Relaxed structures: amorphous SiO2/HfO2 with an oxide layer of 50% Li and 50% Tc

Each slab has the added oxide between SiO2 below and HfO2 above. Learned potentials melted, quenched and relaxed it. DFT then relaxed only its middle, for up to 12 steps.

A slab (Hf24Li4O112Si24Tc4), relaxed in r2SCAN:
168
Lattice="10.5 0 0 0 10.5 0 0 0 30" pbc="T T F"
O 1.498 8.148 5.335
O 9.318 9.075 5.436
O 4.139 8.991 5.464
O 6.758 9.815 5.704
O 3.448 6.298 5.754
Si 2.994 7.885 5.938
Si 0.307 8.926 6.126
O 0.81 10.486 6.229
Si 5.265 9.789 6.39
Si 8.231 9.89 6.363
O 5.073 0.924 6.565
O 8.931 0.849 6.754
O 4.364 3.748 6.795
O 0.397 2.699 7.007
Si 3.603 5.219 7.015
Si 0.012 1.104 7.117
Si 4.455 2.186 7.402
O 2.082 4.79 7.446
O 2.825 8.132 7.545
O 10.45 8.149 7.544
O 2.952 1.601 7.6
O 5.263 8.869 7.768
O 8.076 9.159 7.796
Si 1.056 3.74 8.115
O 4.382 6.175 8.123
O 8.307 6.559 8.215
Si 4.171 7.804 8.404
Si 9.045 8.014 8.373
O 0.596 0.721 8.615
O 5.297 2.321 8.801
Si 2.056 1.378 8.933
O 6.665 4.502 8.916
O 10.365 4.466 8.922
O 1.74 2.899 9.305
Si 7.558 5.731 9.412
Si 5.733 3.503 9.813
O 0.466 6.975 9.895
O 3.86 8.106 9.948
O 8.926 8.43 9.964
O 2.89 0.717 10.12
Si 0.628 5.398 10.124
O 2.203 5.215 10.214
O 6.497 6.726 10.151
O 4.413 4.195 10.348
O 8.491 4.993 10.564
O 1.213 9.391 10.605
O 6.485 3.058 11.227
Si 0.814 7.94 11.162
Si 3.162 4.479 11.328
Si 2.183 10.441 11.335
Si 3.631 8.101 11.539
Si 8.725 8.722 11.577
O 10.143 2.701 11.659
O 2.416 3.078 11.746
Si 9.334 4.165 11.7
O 0.147 5.122 11.701
Si 6.348 6.892 11.761
O 2.18 7.431 11.938
O 8.467 10.19 12.043
O 3.38 9.644 12.115
O 4.991 7.639 12.207
O 7.608 7.728 12.22
O 10.112 8.048 12.195
O 1.346 0.847 12.356
Si 1.12 2.467 12.441
Li 8.955 1.314 12.467
O 6.313 5.461 12.468
Si 6.682 3.922 12.612
O 3.485 5.294 12.615
O 8.299 3.862 12.904
O 5.976 0.157 13.371
Li 2.091 5.98 13.512
O 5.91 3.369 13.921
Li 4.142 10.255 13.864
O 1.027 2.865 13.977
O 8.481 1.058 14.425
O 0.942 8.761 14.404
Tc 7.207 10.423 14.531
O 7.754 8.841 14.639
O 4.667 8.365 14.769
O 3.5 3.827 15.06
Si 5.086 3.953 15.195
O 3.605 0.952 15.337
O 0.186 5.165 15.34
O 5.434 5.597 15.392
O 0.784 0.703 15.615
Hf 2.192 2.438 15.57
O 2.784 6.55 15.557
Tc 4.383 7.037 15.779
Tc 0.731 9.499 15.886
O 6.362 0.203 16.09
O 5.591 3.176 16.543
O 9.717 8.977 16.535
O 2.083 8.896 16.82
Tc 10.126 4.967 16.914
Hf 4.752 1.164 16.96
O 0.936 3.176 17.063
O 9.028 3.631 17.124
O 9.191 6.329 17.198
O 3.243 2.417 17.444
O 4.666 7.569 17.353
O 8.404 0.616 18.214
O 0.519 0.114 18.269
O 0.863 5.354 18.289
Hf 10.061 2.031 18.379
O 3.979 5.098 18.417
O 7.011 5.16 18.388
O 3.898 10.392 18.354
Hf 5.569 3.888 18.668
Hf 9.225 9.34 18.728
O 5.889 1.814 18.843
Hf 2.289 3.684 18.788
Hf 2.055 9.394 18.939
O 7.799 8.045 18.983
O 0.292 8.201 19.287
Li 6.049 8.92 19.32
O 0.981 2.526 19.603
O 2.61 7.603 19.724
O 8.75 2.663 19.763
O 3.852 2.918 19.881
Hf 7.363 6.317 19.938
Hf 4.163 1.003 20.143
Hf 7.6 1.148 20.061
Hf 4.056 6.302 20.116
Hf 0.638 6.412 20.12
O 5.619 7.419 20.156
O 9.31 5.691 20.417
O 2.212 5.098 20.525
O 9.002 10.204 20.525
O 5.741 4.867 20.55
O 2.477 10.399 20.551
O 5.843 10.438 20.577
O 0.534 1.058 22.226
O 4.019 1.05 22.22
O 7.538 1.052 22.225
O 0.535 6.307 22.22
O 4.035 6.303 22.224
O 7.517 6.306 22.225
O 0.529 3.784 22.423
O 4.028 3.774 22.407
O 7.523 3.78 22.413
O 0.534 9.03 22.413
O 4.032 9.026 22.415
O 7.535 9.03 22.422
Hf 2.282 4.897 22.704
Hf 5.774 4.899 22.708
Hf 9.276 4.895 22.706
Hf 2.282 10.148 22.706
Hf 5.781 10.141 22.704
Hf 9.285 10.149 22.712
Hf 0.53 2.311 23.809
Hf 4.026 2.31 23.801
Hf 7.526 2.313 23.803
Hf 0.534 7.563 23.803
Hf 4.031 7.559 23.807
Hf 7.53 7.559 23.809
O 2.278 1.019 24.181
O 5.776 1.019 24.168
O 9.284 1.021 24.183
O 2.283 3.462 24.232
O 5.773 3.46 24.232
O 9.272 3.46 24.231
O 2.283 6.27 24.175
O 5.776 6.267 24.186
O 9.279 6.27 24.172
O 2.281 8.712 24.233
O 5.78 8.709 24.234
O 9.286 8.71 24.235

A slab (Hf24Li4O112Si24Tc4), relaxed in r2SCAN:
168
Lattice="10.5 0 0 0 10.5 0 0 0 30" pbc="T T F"
O 9.98 6.447 5.218
O 8.835 9.25 5.239
O 8.344 1.584 5.646
O 1.002 4.284 5.564
Si 9.176 7.733 5.857
O 4.013 0.08 6.02
O 3.7 4.014 5.982
O 8.813 4.104 5.96
O 7.734 7.048 6.049
O 5.351 8.254 6.013
O 2.123 1.965 6.085
Si 10.143 5.045 6.059
Si 8.335 0.041 6.168
O 6.27 3.27 6.23
Si 2.203 3.553 6.39
O 1.362 9.98 6.444
Si 7.845 2.907 6.481
O 6.756 10.362 6.507
O 5.545 5.747 6.6
Si 5.262 9.753 6.636
Si 2.582 0.539 6.672
Si 6.294 7.138 6.73
Si 5.084 4.227 6.798
O 10.095 8.07 7.153
O 9.394 0.018 7.423
Si 0.196 9.522 7.509
O 10.331 5.324 7.661
O 1.98 3.914 7.978
O 7.871 2.614 8.096
O 4.989 9.603 8.223
O 2.798 0.661 8.272
O 6.611 7.559 8.277
O 4.756 4.007 8.368
Si 0.583 4.335 8.708
O 10.26 2.956 8.88
Li 8.786 6.477 8.982
O 0.914 9.46 8.958
Si 5.677 8.516 9.281
Si 8.732 2.863 9.476
Si 1.972 0.145 9.582
Si 4.537 4.124 9.95
O 3.54 5.38 9.91
O 8.341 4.407 9.998
O 0.719 5.081 10.075
O 4.511 7.762 10.115
O 1.549 1.563 10.338
O 6.759 9.142 10.293
Li 7.78 0.192 10.421
O 7.126 6.672 10.355
O 1.876 7.338 10.422
O 3.894 2.762 10.537
O 9.647 7.122 10.507
O 8.495 1.825 10.638
Si 3.375 6.77 10.694
O 5.869 4.453 10.842
O 2.785 9.898 10.779
Si 0.553 6.488 10.862
Si 7.312 5.157 11.019
O 8.934 9.416 11.218
Si 2.551 2.393 11.392
Tc 7.899 7.836 11.616
O 2.127 3.797 12.062
O 3.379 6.25 12.244
O 7.97 5.864 12.351
O 0.756 6.046 12.423
Si 2.451 10.202 12.367
O 9.994 3.224 12.494
O 2.742 1.289 12.567
Si 9.79 9.583 12.626
O 0.857 9.831 12.558
O 6.707 8.223 12.695
O 7.293 2.938 12.839
Si 2.177 5.253 12.781
O 9.029 0.439 13.138
O 9.281 8.114 13.132
Tc 8.811 2.26 13.162
O 3.343 9.367 13.376
O 4.457 3.134 13.881
Li 9.868 6.466 14.092
O 2.208 5.142 14.345
O 5.95 0.985 14.77
O 9.02 2.424 14.87
O 2.253 7.676 14.992
Si 3.357 8.857 14.951
Tc 5.198 2.428 15.21
O 4.787 8.289 15.361
Si 1.903 6.209 15.555
O 9.664 9.944 15.564
O 6.362 3.541 15.833
O 7.416 8.453 15.757
O 1.315 2.962 15.888
O 0.313 6.251 15.875
O 2.886 10.04 15.946
O 3.997 2.107 16.477
O 8.885 4.599 16.561
Hf 10.098 2.956 16.722
Tc 8.604 9.3 16.729
O 2.77 5.596 16.75
Hf 5.712 7.852 17.079
O 5.874 5.969 17.288
Hf 2.53 3.704 17.367
O 7.948 0.182 17.512
O 9.679 8.222 17.621
Hf 7.234 4.569 17.66
Hf 3.031 0.151 17.826
Hf 10.147 6.01 17.859
O 0.628 4.221 18.04
O 9.883 1.692 18.192
O 2.012 1.823 18.212
O 4.335 8.845 18.237
O 7.258 8.353 18.269
O 7.322 2.765 18.356
O 4.106 3.715 18.654
O 8.455 5.549 18.931
O 1.027 6.865 18.917
O 1.525 10.015 19.038
O 4.252 0.632 19.409
Hf 0.616 1.338 19.737
Hf 7.922 1.437 19.704
O 9.449 10.264 19.969
Hf 4.317 2.54 20.141
Hf 0.955 8.388 20.094
Hf 7.975 8.759 20.125
O 6.667 10.323 20.121
Hf 4.746 9.207 20.224
O 2.408 2.19 20.709
O 9.547 2.305 20.656
O 6.252 2.368 20.691
O 9.604 7.642 20.705
O 6.139 7.824 20.665
O 2.85 8.152 20.662
Li 8.309 5.057 20.847
O 0.899 3.741 22.299
O 4.398 3.739 22.303
O 7.902 3.744 22.305
O 0.904 8.99 22.312
O 4.413 8.993 22.31
O 7.909 8.995 22.315
O 0.904 1.216 22.494
O 4.404 1.217 22.5
O 7.904 1.22 22.506
O 0.904 6.469 22.498
O 4.404 6.47 22.497
O 7.904 6.471 22.505
Hf 2.653 2.334 22.784
Hf 6.153 2.335 22.791
Hf 9.655 2.335 22.787
Hf 2.655 7.585 22.792
Hf 6.156 7.587 22.797
Hf 9.656 7.589 22.797
Hf 0.902 4.999 23.882
Hf 4.4 5 23.884
Hf 7.902 5 23.889
Hf 0.906 10.253 23.89
Hf 4.405 10.251 23.892
Hf 7.906 10.253 23.896
O 2.652 0.903 24.315
O 6.152 0.902 24.32
O 9.659 0.904 24.317
O 2.651 3.71 24.253
O 6.151 3.71 24.258
O 9.653 3.711 24.256
O 2.653 6.149 24.313
O 6.15 6.149 24.32
O 9.655 6.15 24.317
O 2.658 8.961 24.261
O 6.156 8.963 24.266
O 9.656 8.962 24.269

A slab (Hf24Li4O112Si24Tc4), relaxed in r2SCAN:
168
Lattice="10.5 0 0 0 10.5 0 0 0 30" pbc="T T F"
O 6.786 10.088 5.321
O 1.712 0.873 5.449
O 9.535 0.22 5.526
O 4.285 0.281 5.514
O 4.627 8.132 5.58
O 4.343 5.45 5.827
O 7.779 2.079 5.88
O 3.583 2.873 5.872
O 2.183 6.984 5.895
Si 5.308 9.598 5.931
Si 8.001 0.454 6.059
Si 3.167 1.306 6.081
O 9.868 6.897 6.205
Si 0.483 0.132 6.261
Si 3.774 6.914 6.292
O 8.024 4.979 6.471
O 0.832 9.074 6.534
Si 4.42 4.039 6.655
Si 0.841 7.464 6.683
Si 7.532 3.424 6.804
O 5.934 3.531 6.862
Si 8.569 6.41 7.094
O 7.524 7.674 7.336
O 5.565 9.463 7.528
O 7.997 10.326 7.588
O 0.487 0.898 7.707
O 3.092 1.121 7.687
O 3.866 6.94 7.936
Si 7.041 9.083 8.09
O 8.294 2.97 8.155
O 3.903 4.361 8.169
O 1.005 6.893 8.207
O 9.058 6.115 8.605
Si 1.804 0.98 8.652
Li 4.253 10.189 8.756
Si 3.947 5.738 9.043
Si 10.417 6.504 9.354
O 7.179 8.335 9.533
O 2.232 10.188 9.582
O 1.554 2.2 9.667
Si 8.169 2.68 9.712
O 5.325 6.311 9.817
O 5.584 10.345 9.86
O 9.154 1.423 9.997
O 0.445 5.211 10.15
O 6.715 2.256 10.292
O 2.911 5.722 10.288
O 10.199 7.774 10.314
O 8.57 3.997 10.556
Si 6.421 7.316 10.579
Si 1.679 5.165 11.199
Si 2.477 10.038 11.248
Si 1.593 2.225 11.308
O 7.356 6.212 11.335
Si 5.402 9.915 11.356
Si 9.385 0.996 11.538
O 3.865 9.401 11.61
O 2.072 3.685 11.706
O 6.071 8.436 11.722
Si 10.294 8.58 11.713
O 9.379 9.906 11.667
O 2.587 1.063 11.786
Si 7.869 4.764 11.809
Si 6.692 2.073 11.926
O 1.309 9.132 11.858
O 0.193 1.817 12.009
O 5.752 0.791 12.289
O 8.201 1.62 12.446
O 6.736 3.686 12.396
O 1.155 5.92 12.525
O 9.08 5.007 12.891
O 9.808 7.633 12.915
Si 10.233 6.119 13.363
Li 8.752 2.817 13.992
O 3.047 8.912 14.359
O 7.058 2.303 14.742
O 10.4 5.967 14.925
O 0.824 10.39 14.905
O 2.035 3.023 15.344
O 9.897 2.273 15.412
O 6.683 6.205 15.364
Tc 2.017 9.41 15.584
O 1.276 7.992 16.323
Tc 6.79 2.239 16.429
Tc 0.724 2.802 16.358
O 4.541 4.893 16.356
O 5.144 1.946 16.543
Tc 5.572 6.19 16.62
O 4.727 7.691 16.555
O 2.942 10.354 16.727
O 7.449 3.831 16.921
Hf 10.298 6.489 16.897
O 7.703 0.856 16.964
O 0.274 4.323 17.06
O 8.774 7.619 17.058
Li 5.143 9.399 17.358
O 1.164 1.707 17.636
O 6.483 6.116 18.192
O 1.013 6.515 18.512
O 9.075 5.746 18.739
O 6.639 9.438 18.66
O 6.569 2.327 18.77
O 3.667 2.323 18.879
O 9.133 2.41 18.889
O 3.765 6.064 18.875
Hf 7.978 7.822 18.92
O 3.964 9.343 18.859
O 1.427 9.364 18.865
O 9.147 9.537 18.924
Hf 2.703 0.559 18.994
Hf 7.888 4.053 19.038
Hf 7.834 0.658 19.198
Li 2.833 4.195 19.29
Hf 2.571 7.686 19.26
O 1.063 4.149 20.093
O 1.161 0.882 20.295
Hf 5.085 2.44 20.282
O 6.369 4.303 20.272
Hf 0.01 5.9 20.292
Hf 5.099 5.91 20.343
Hf 0.047 9.451 20.349
Hf 10.475 2.514 20.409
O 6.404 7.549 20.352
Hf 5.33 9.359 20.371
O 6.384 0.629 20.602
O 1.196 7.609 20.747
O 9.154 7.653 20.653
O 3.852 0.59 20.764
O 9.143 0.679 20.841
O 9.076 4.179 20.811
O 3.943 4.156 20.86
O 3.888 7.709 20.867
O 5.025 2.42 22.468
O 10.276 2.416 22.464
O 5.025 5.918 22.466
O 10.274 5.914 22.465
O 5.025 9.416 22.467
O 10.274 9.414 22.465
O 2.496 2.416 22.663
O 7.747 2.415 22.662
O 2.497 5.917 22.661
O 7.746 5.915 22.66
O 2.497 9.417 22.662
O 7.746 9.415 22.66
Hf 8.859 0.665 22.947
Hf 8.86 4.165 22.947
Hf 3.611 7.667 22.95
Hf 8.859 7.666 22.947
Hf 3.609 0.667 22.951
Hf 3.61 4.168 22.951
Hf 1.022 5.914 24.05
Hf 1.022 2.415 24.05
Hf 6.274 2.415 24.052
Hf 6.273 5.915 24.05
Hf 1.023 9.414 24.051
Hf 6.273 9.414 24.051
O 4.976 0.668 24.425
O 10.225 0.668 24.422
O 4.976 4.172 24.426
O 10.226 4.167 24.423
O 4.976 7.668 24.426
O 10.225 7.666 24.422
O 2.167 0.665 24.474
O 7.418 0.665 24.473
O 2.166 4.165 24.473
O 7.418 4.164 24.472
O 2.167 7.666 24.474
O 7.419 7.664 24.47

A slab (Hf24Li4O112Si24Tc4), relaxed in r2SCAN:
168
Lattice="10.5 0 0 0 10.5 0 0 0 30" pbc="T T F"
O 10.209 9.089 5.392
O 7.659 10.104 5.382
O 9.969 1.146 5.479
O 5.818 1.536 5.497
O 5.078 9.391 5.457
O 4.571 6.675 5.573
O 2.568 8.235 5.592
O 1.618 2.688 5.742
O 4.926 4.071 5.944
Si 9.177 10.267 5.912
Si 6.171 0 5.958
O 2.42 5.132 5.983
Si 4.148 8.184 6.046
O 7.561 3.459 6.131
Si 1.2 8.951 6.106
O 1.77 10.483 6.118
Si 0.911 1.338 6.248
Si 6.017 2.934 6.336
Si 4.015 5.354 6.361
Si 1.333 4.062 6.577
O 10.188 4.301 6.584
Si 8.727 3.839 7.221
O 0.701 8.116 7.41
O 6.209 0.022 7.588
O 9.097 10.41 7.552
O 4.386 8.223 7.669
O 0.667 1.459 7.848
O 5.759 2.565 7.907
O 4.184 5.686 7.97
O 1.819 3.884 8.098
O 8.077 5.046 8.082
O 8.884 2.545 8.194
Si 9.695 1.157 8.438
Si 5.887 1.155 8.698
Si 4.749 7.035 8.729
O 6.361 6.863 8.939
Si 0.97 7.788 8.945
O 1.73 6.371 8.971
Li 2.115 0.57 9.19
O 4.486 0.758 9.45
Si 1.59 4.819 9.426
Si 7.222 5.537 9.407
O 2.076 8.969 9.394
O 7.032 1.24 9.817
O 10.224 7.91 9.924
O 9.949 0.686 9.957
O 6.089 4.577 10.096
O 0.125 4.751 10.085
O 4.081 7.403 10.157
O 2.705 4.317 10.443
O 8.302 5.694 10.589
Si 2.959 8.428 10.714
Si 4.184 0.667 11.086
O 2.992 1.757 11.213
Si 9.669 5.257 11.337
O 3.573 9.726 11.391
Si 6.98 1.414 11.454
Si 0.178 7.972 11.524
Si 9.782 0.451 11.601
O 1.794 7.759 11.592
Si 2.984 3.337 11.706
Si 5.989 4.191 11.697
O 5.544 0.822 11.902
O 7.036 2.954 11.877
O 8.224 0.576 11.999
O 10.257 9.448 12.003
O 4.513 3.645 12.074
O 10.101 6.615 12.136
O 0.166 1.572 12.296
O 9.713 4.034 12.359
O 6.381 5.411 12.654
O 1.812 3.52 12.777
Si 0.268 3.01 13.106
O 3.348 7.975 13.862
O 8.166 6.412 14.291
O 4.366 5.182 14.388
Tc 5.983 5.692 14.525
O 4.076 1.114 14.572
O 10.453 2.877 14.62
O 0.285 6.267 15.168
O 5.888 7.226 15.2
Tc 9.276 6.932 15.522
Tc 3.047 8.154 15.527
O 6.675 4.615 15.599
O 9.393 8.692 15.565
Li 2.936 4.701 15.785
O 1.495 8.95 15.767
Tc 4.678 1.559 16.095
O 6.352 1.066 16.205
O 4.463 3.239 16.212
O 4.262 9.093 16.215
O 3.034 6.624 16.301
O 9.122 0.967 16.605
Hf 10.438 2.737 16.662
O 1.59 3.942 16.796
O 1.194 1.023 16.9
Hf 10.479 9.977 16.957
O 8.778 6.466 17.057
O 3.732 0.852 17.347
O 8.799 3.651 17.355
Hf 7.601 0.75 18.059
O 6.143 2.396 18.483
O 6.487 9.683 18.543
O 1.231 9.509 18.603
O 9.21 9.922 18.566
O 0.636 2.583 18.701
Hf 1.999 4.358 18.734
O 6.591 5.827 18.668
O 0.864 6.022 18.657
Hf 7.433 4.029 18.781
Hf 2.134 0.961 18.878
Li 7.486 7.785 19.018
O 3.628 5.324 19.151
Li 2.344 7.4 19.177
O 3.159 2.691 19.356
O 8.431 1.905 19.5
O 4.1 7.863 19.609
O 3.762 0.357 19.941
O 9.115 7.707 19.964
O 8.931 4.462 20.096
Hf 5.173 6.148 20.055
Hf 5.233 9.413 20.105
Hf 4.989 2.253 20.174
Hf 10.212 6.102 20.221
Hf 10.379 9.275 20.156
Hf 10.017 2.681 20.316
O 0.775 0.779 20.576
O 6.038 4.085 20.584
O 6.211 0.749 20.743
O 0.988 4.255 20.67
O 1.073 7.724 20.718
O 6.376 7.763 20.721
O 5.058 2.478 22.32
O 10.308 2.475 22.315
O 5.061 5.976 22.319
O 10.313 5.979 22.318
O 5.061 9.479 22.32
O 10.31 9.48 22.318
O 2.336 2.478 22.517
O 7.587 2.476 22.515
O 2.34 5.976 22.516
O 7.589 5.977 22.513
O 2.339 9.478 22.516
O 7.588 9.477 22.522
Hf 1.225 0.726 22.801
Hf 6.476 0.727 22.805
Hf 1.226 4.227 22.802
Hf 6.475 4.227 22.802
Hf 1.228 7.727 22.802
Hf 6.477 7.726 22.804
Hf 3.811 2.476 23.907
Hf 9.062 2.475 23.903
Hf 3.813 5.975 23.905
Hf 9.062 5.976 23.903
Hf 3.813 9.477 23.905
Hf 9.065 9.476 23.906
O 2.668 0.727 24.328
O 5.109 0.728 24.277
O 7.919 0.729 24.331
O 10.361 0.728 24.275
O 2.666 4.227 24.331
O 5.108 4.226 24.276
O 7.917 4.227 24.326
O 10.358 4.226 24.273
O 2.669 7.727 24.327
O 5.11 7.725 24.276
O 7.919 7.724 24.33
O 10.36 7.728 24.274

A slab (Hf24Li4O112Si24Tc4), relaxed in r2SCAN:
168
Lattice="10.5 0 0 0 10.5 0 0 0 31" pbc="T T F"
O 7.376 3.233 5.472
O 6.539 0.26 5.88
Si 7.037 1.801 6.258
O 9.09 5.178 6.373
O 6.461 5.6 6.426
Si 7.638 4.477 6.513
O 8.537 1.467 6.785
O 10.352 9.984 6.842
O 4.227 7.091 6.886
O 6.605 8.215 6.945
O 5.668 2.308 6.997
O 0.634 2.072 7.066
O 10.481 7.232 7.101
Si 6.073 9.755 7.097
O 4.453 9.65 7.234
Si 5.798 6.813 7.255
Si 9.944 0.983 7.372
O 2.06 8.692 7.367
O 3.15 3.108 7.463
O 0.946 4.693 7.474
Si 10.15 5.696 7.498
Si 0.469 8.68 7.618
Si 3.575 8.362 7.704
Si 1.544 3.213 7.803
O 7.687 3.846 8.011
Si 4.573 2.698 8.123
O 6.627 10.364 8.513
O 5.784 6.479 8.863
O 9.738 0.863 8.972
O 5.279 3.87 9.038
O 9.519 5.755 8.991
O 4.537 1.378 9.079
O 0.088 8.867 9.2
O 3.736 7.984 9.293
O 1.504 2.949 9.391
Si 6.876 3.673 9.396
Si 5.978 0.838 9.645
O 6.958 2.119 9.911
Si 4.747 6.944 10.005
Si 10.347 10.275 9.995
O 1.263 0.434 10.475
O 7.589 4.652 10.457
Si 8.945 5.575 10.524
Si 1.69 1.984 10.692
O 3.916 5.718 10.661
O 5.667 0.016 10.977
O 5.584 7.652 11.169
O 9.288 10.093 11.177
O 3.172 2.038 11.338
O 10.048 4.832 11.448
O 8.594 6.872 11.426
O 0.748 2.653 11.81
Si 3.642 5.336 12.212
O 2.046 5.037 12.343
Si 0.674 4.171 12.35
Si 5.778 0.074 12.587
O 4.41 3.958 12.635
Si 8.808 10.159 12.714
Si 3.822 2.443 12.767
Si 5.443 7.607 12.785
O 7.341 0.317 12.908
O 4.184 6.595 13.105
Si 8.414 7.121 13.068
O 4.938 1.346 13.151
O 5.237 9.171 13.214
O 8.793 8.681 13.33
O 6.802 6.989 13.38
O 9.843 0.495 13.606
O 2.679 2.47 13.923
O 0.363 3.891 13.957
O 9.297 6.271 14.064
Li 9.018 4.562 14.547
Si 1.507 3.09 14.836
Hf 10.163 0.455 15.518
O 7.338 4.854 15.65
O 0.857 1.97 15.759
O 2.168 4.194 15.856
Li 9.97 7.561 15.861
O 8.496 2.026 15.969
O 0.757 9.46 16.078
O 4.709 8.251 16.151
O 7.917 7.545 16.396
O 4.76 3.351 16.719
Tc 7.659 5.933 16.93
O 6.025 10.428 17.077
O 8.953 10.435 17.097
Tc 3.257 3.807 17.301
Tc 4.816 9.292 17.465
O 3.266 10.118 17.607
Tc 8.284 1.631 17.664
O 9.146 5.446 17.664
O 10.353 7.771 18.038
Hf 1.308 9.111 18.018
O 6.398 5.933 18.098
O 6.862 2.408 18.245
O 3.39 5.241 18.162
O 2.648 2.587 18.293
O 9.637 2.403 18.38
Li 8.294 9.148 18.376
O 2.591 7.741 18.453
O 5.437 8.356 18.802
O 8.093 0.481 19.307
O 0.867 10.307 19.644
Hf 9.827 6.682 19.66
O 8.223 7.889 19.703
O 1.139 5.411 19.899
O 4.857 0.482 19.977
O 8.166 5.434 20.086
O 4.597 6 20.237
Hf 2.7 6.769 20.157
Hf 6.532 6.91 20.261
Hf 9.905 1.206 20.387
Hf 6.521 1.467 20.413
Li 2.769 1.656 20.53
O 0.707 2.555 20.759
O 0.618 7.76 20.811
O 6.062 3.329 20.967
O 8.416 2.388 21.072
O 3.129 3.322 21.227
O 3.08 8.463 21.185
O 5.948 8.286 21.45
Hf 1.27 4.253 21.573
Hf 4.583 4.528 21.643
Hf 1.292 9.478 21.645
Hf 4.676 9.754 21.596
Hf 8.047 4.27 21.652
O 10.133 0.188 22.027
O 9.897 5.15 22.035
O 2.822 0.32 22.065
O 6.295 0.538 22.11
O 6.48 5.622 22.074
O 2.787 5.695 22.095
O 1.154 4.366 23.747
O 4.648 4.367 23.746
O 8.151 4.372 23.741
O 1.149 9.617 23.744
O 4.657 9.619 23.742
O 8.147 9.62 23.744
O 1.15 1.642 23.944
O 4.654 1.642 23.937
O 8.151 1.647 23.928
O 1.153 6.892 23.939
O 4.651 6.894 23.936
O 8.15 6.895 23.937
Hf 2.901 0.53 24.227
Hf 6.403 0.527 24.226
Hf 9.899 0.53 24.228
Hf 2.902 5.777 24.232
Hf 6.4 5.779 24.227
Hf 9.901 5.781 24.227
Hf 1.151 3.115 25.331
Hf 4.653 3.112 25.329
Hf 8.151 3.114 25.323
Hf 1.151 8.364 25.327
Hf 4.652 8.364 25.327
Hf 8.15 8.364 25.328
O 2.901 4.405 25.705
O 6.399 4.404 25.697
O 9.899 4.407 25.698
O 2.901 9.657 25.696
O 6.4 9.656 25.702
O 9.896 9.657 25.699
O 2.903 1.964 25.755
O 6.405 1.963 25.752
O 9.896 1.966 25.754
O 2.903 7.216 25.755
O 6.4 7.213 25.754
O 9.901 7.215 25.753
